Relaxed crystal structures

EuB3O6 (C2/c), relaxed in r2SCAN:
{"group": "C2/c", "cell": {"a": 9.805, "b": 8.143, "c": 6.276, "beta": 126.85}, "sites": [["Eu", "4e", 0, 0.2144, 0.25], ["B", "4e", 0, 0.7719, 0.25], ["B", "8f", 0.2324, 0.4339, 0.0933], ["O", "8f", 0.1005, 0.3228, 0.9946], ["O", "8f", 0.1028, 0.1216, 0.7063], ["O", "8f", 0.2143, 0.4102, 0.5155]]}

Li2EuBO4 (I-42m), relaxed in r2SCAN:
{"group": "I-42m", "cell": {"a": 4.94, "c": 6.048}, "sites": [["Eu", "2b", 0, 0, 0.5], ["B", "2a", 0, 0, 0], ["Li", "4d", 0, 0.5, 0.25], ["O", "8i", 0.1769, 0.1769, 0.139]]}

Eu2HBO5 (P1), relaxed in r2SCAN:
{"group": "P1", "cell": {"a": 3.844, "b": 3.894, "c": 7.975, "alpha": 90.58, "beta": 89.44, "gamma": 117.8}, "sites": [["Eu", "1a", 0.3333, 0.6667, 0.187], ["Eu", "1a", 0.6754, 0.3308, 0.8231], ["O", "1a", 0.6678, 0.3269, 0.1018], ["O", "1a", 0.3308, 0.6661, 0.8879], ["O", "1a", 0.983, 0.9852, 0.3313], ["O", "1a", 0.9429, 0.9674, 0.6416], ["B", "1a", 0.0693, 0.1377, 0.4881], ["O", "1a", 0.3016, 0.5405, 0.486], ["H", "1a", 0.5082, 0.6843, 0.5694]]}

Eu3BO6 (Cmc21), relaxed in r2SCAN:
{"group": "Cmc2_1", "cell": {"a": 8.918, "b": 11.196, "c": 5.184}, "sites": [["Eu", "8b", 0.1898, 0.1093, 0.465], ["Eu", "4a", 0, 0.3902, 0.4256], ["B", "4a", 0, 0.193, 0.0173], ["O", "8b", 0.1346, 0.2533, 0.1399], ["O", "8b", 0.3401, 0.0131, 0.1987], ["O", "4a", 0, 0.0662, 0.1113], ["O", "4a", 0, 0.207, 0.7298]]}

Eu4B2O9 (P-1), relaxed in r2SCAN:
{"group": "P-1", "cell": {"a": 3.78, "b": 6.63, "c": 8.737, "alpha": 68.9, "beta": 79.44, "gamma": 90.89}, "sites": [["Eu", "2i", 0.0793, 0.9219, 0.3156], ["Eu", "2i", 0.5827, 0.4225, 0.3122], ["B", "2i", 0.185, 0.8138, -0.0005], ["O", "1a", 0, 0, 0], ["O", "2i", 0.045, 0.2158, 0.3947], ["O", "2i", 0.5436, 0.7172, 0.3929], ["O", "2i", 0.1678, 0.6548, 0.1506], ["O", "2i", 0.3573, 0.8201, 0.8479]]}
